Relaxed surfaces of Ta2AlC (P63/mmc)

Miller indices refer to the conventional cell with roughly a = 3.1 Å, c = 13.9 Å. A slab's termination, or an adsorbate's site, needn't be the most stable one. Unless it was free, the lattice is the bulk crystal's, which may come from another functional.

A (0001) slab (2 Al, 2 C and 4 Ta atoms), relaxed in RPBE with the first 3 atoms held:
8
Lattice="3.1072 0 0 -1.5536 2.6909 0 0 0 26.6907" pbc="T T F"
C 0 0 10.96
Ta 0 1.794 12.221
Al 1.554 0.897 14.47
Al 0 1.794 7.448
Ta 1.554 0.897 9.707
Ta 0 1.794 16.737
C 0 0 18.004
Ta 1.554 0.897 19.205

A (0001) slab with N added as an adsorbate (6 Al, 6 C, 1 N and 12 Ta atoms), relaxed in RPBE with the first 15 atoms held:
25
Lattice="0 5.3819 0 -4.6608 2.6909 0 0 0 26.6907" pbc="T T F"
Al -3.107 1.794 6.198
Al 0 1.794 6.198
Al -1.554 4.485 6.198
Ta -1.554 0.897 8.457
Ta -3.107 3.588 8.457
Ta 0 3.588 8.457
C 0 0 9.71
C -1.554 2.691 9.71
C -3.107 5.382 9.71
Ta -3.107 1.794 10.971
Ta 0 1.794 10.971
Ta -1.554 4.485 10.971
Al -1.554 0.897 13.22
Al -3.107 3.588 13.22
Al 0 3.588 13.22
Ta -3.107 1.794 15.464
Ta 0 1.794 15.486
Ta -1.554 4.485 15.486
C -4.65 2.684 16.736
C -1.565 2.684 16.736
C -3.107 5.395 16.736
Ta -1.622 0.937 17.979
Ta -3.107 3.509 17.979
Ta -4.592 6.318 17.979
N -3.107 1.794 19.093

A (0001) slab with N added as an adsorbate (6 Al, 6 C, 1 N and 12 Ta atoms), relaxed in RPBE with the first 18 atoms held:
25
Lattice="0 5.3819 0 -4.6608 2.6909 0 0 0 26.6907" pbc="T T F"
Ta -1.554 0.897 6.236
Ta -3.107 3.588 6.236
Ta 0 3.588 6.236
C 0 0 7.437
C -1.554 2.691 7.437
C -3.107 5.382 7.437
Ta -3.107 1.794 8.703
Ta 0 1.794 8.703
Ta -1.554 4.485 8.703
Al -1.554 0.897 10.971
Al -3.107 3.588 10.971
Al 0 3.588 10.971
Ta -3.107 1.794 13.22
Ta 0 1.794 13.22
Ta -1.554 4.485 13.22
C 0 0 14.481
C -1.554 2.691 14.481
C -3.107 5.382 14.481
Ta -3.107 3.588 15.734
Ta 0 3.588 15.734
Ta -1.554 0.897 15.752
Al -3.146 1.817 17.937
Al -1.554 4.439 17.937
Al -4.621 4.508 17.937
N -1.554 0.897 18.32

A (10-10) slab (8 Al, 8 C and 16 Ta atoms), relaxed in r2SCAN:
32
Lattice="3.0747 0 0 0 13.9324 0 0 0 26.4386" pbc="T T F"
Al 1.537 3.483 7.67
Ta 0 1.259 8.526
Ta 0 5.707 8.526
C 1.537 7.087 9.089
C 1.537 13.811 9.089
Ta 0 8.182 10.119
Ta 0 12.717 10.119
Al 0 3.483 10.215
Ta 1.537 1.232 11.002
Ta 1.537 5.734 11.002
Al 1.537 10.449 10.968
C 0 7.006 11.885
C 0 13.893 11.885
Al 1.537 3.483 12.768
Ta 1.537 8.228 12.817
Ta 1.537 12.67 12.817
Ta 0 1.262 13.622
Ta 0 5.704 13.622
Al 0 10.449 13.671
C 1.537 0.039 14.554
C 1.537 6.927 14.554
Ta 0 8.198 15.436
Ta 0 12.7 15.436
Al 0 3.483 15.471
Al 1.537 10.449 16.223
Ta 1.537 1.216 16.319
Ta 1.537 5.75 16.319
C 0 0.121 17.349
C 0 6.845 17.349
Ta 1.537 8.225 17.913
Ta 1.537 12.674 17.913
Al 0 10.449 18.769

A (10-11) slab (8 Al, 8 C and 16 Ta atoms), relaxed in r2SCAN with the first 13 atoms held:
32
Lattice="3.0747 0 0 1.5373 14.1846 0 0 0 26.252" pbc="T T F"
C 3.075 5.843 11.174
Al 1.537 2.255 11.392
Ta 1.537 14.089 11.846
Ta 1.537 6.913 12.282
C 3.075 12.685 12.481
Ta 3.075 4.272 12.681
Ta 1.537 11.281 13.117
Al 3.075 8.931 13.571
C 1.537 5.343 13.789
Al 3.075 1.755 14.007
Ta 3.075 13.589 14.461
Ta 3.075 6.413 14.897
C 1.537 12.185 15.097
Ta 3.075 5.261 7.652
C 1.537 6.457 8.447
Al 3.075 2.651 8.821
Ta 1.537 0.341 9.384
Ta 3.075 7.342 9.662
C 1.537 13.085 9.709
Ta 1.537 4.757 10.053
Ta 3.075 11.831 10.526
Al 1.537 9.434 10.899
Ta 1.537 3.836 15.398
Ta 3.075 10.796 15.721
Al 1.537 8.461 16.106
Al 1.537 1.24 16.595
C 3.075 4.782 16.551
Ta 1.537 13.036 17.067
Ta 1.537 6.004 17.368
C 3.075 11.781 17.868
Ta 1.537 10.327 18.176
Al 3.075 8.001 18.643

A (20-21) slab (16 Al, 16 C and 32 Ta atoms), relaxed in r2SCAN with the first 28 atoms held:
64
Lattice="3.0747 0 0 1.5373 27.9917 0 0 0 27.2792" pbc="T T F"
Ta 1.537 19.128 11.426
Al 1.537 2.876 11.656
C 3.075 13.363 11.767
Al 1.537 23.849 11.877
Ta 1.537 7.598 12.107
Ta 3.075 0.579 12.328
C 3.075 20.297 12.429
Ta 1.537 12.024 12.53
Ta 3.075 5.005 12.751
Al 1.537 16.745 12.982
C 3.075 27.232 13.092
Al 3.075 9.726 13.203
Ta 1.537 21.467 13.433
Ta 3.075 14.448 13.654
C 1.537 6.175 13.755
Ta 1.537 25.893 13.856
Ta 3.075 18.874 14.077
Al 3.075 2.623 14.307
C 1.537 13.109 14.417
Al 3.075 23.596 14.528
Ta 3.075 7.344 14.758
Ta 1.537 0.325 14.979
C 1.537 20.044 15.08
Ta 3.075 11.771 15.181
Ta 1.537 4.752 15.402
Al 3.075 16.492 15.632
C 1.537 26.979 15.743
Al 1.537 9.473 15.853
Ta 3.075 5.521 7.659
Al 1.537 17.235 7.876
C 1.537 6.786 8.337
Ta 3.075 14.95 8.532
C 1.537 13.529 8.969
Ta 3.075 19.356 8.954
Al 3.075 3.032 9.066
Ta 3.075 7.781 9.462
C 1.537 20.67 9.655
Ta 1.537 0.781 9.835
Ta 3.075 12.343 9.886
Ta 1.537 5.246 10.096
C 1.537 27.367 10.294
Al 3.075 16.987 10.418
Al 1.537 9.989 10.487
Ta 3.075 21.658 10.784
Ta 1.537 14.689 11.009
C 3.075 6.431 11.112
Ta 3.075 26.196 11.228
Ta 3.075 21.203 16.072
Ta 1.537 14.134 16.292
C 3.075 5.804 16.5
Ta 3.075 25.65 16.495
Ta 1.537 18.678 16.726
Al 1.537 2.337 16.943
Al 1.537 23.353 17.086
Ta 1.537 7.079 17.236
C 3.075 12.952 17.217
Ta 3.075 0.009 17.629
Ta 1.537 11.535 17.669
C 3.075 19.67 17.851
Al 3.075 9.222 18.33
Ta 1.537 20.985 18.549
C 3.075 26.821 18.541
Ta 1.537 25.397 18.977
Al 3.075 23.107 19.627

A (0001) slab (8 Al, 8 C and 16 Ta atoms), relaxed in r2SCAN:
32
Lattice="3.0747 0 0 0 10.651 0 0 0 28.8324" pbc="T T F"
Al 1.537 0.918 7.478
Al 0 9.246 7.504
Ta 0 1.753 9.657
Ta 1.537 4.41 9.704
Ta 0 7.059 9.67
Ta 1.537 9.731 9.736
C 0 0.001 10.941
C 1.537 2.644 10.919
C 0 5.285 10.912
C 1.537 7.939 10.91
Ta 1.537 0.874 12.193
Ta 0 3.519 12.177
Ta 1.537 6.18 12.171
Ta 0 8.838 12.187
Al 0 1.749 14.422
Al 1.537 4.41 14.419
Al 0 7.075 14.411
Al 1.537 9.735 14.413
Ta 0 3.512 16.645
Ta 1.537 6.2 16.639
Ta 1.537 0.854 16.661
Ta 0 8.845 16.656
C 1.537 2.614 17.922
C 0 5.326 17.891
C 1.537 7.969 17.913
C 0 10.611 17.92
Ta 1.537 4.405 19.096
Ta 1.537 9.736 19.128
Ta 0 1.733 19.162
Ta 0 7.078 19.176
Al 0 3.921 21.328
Al 1.537 6.243 21.354
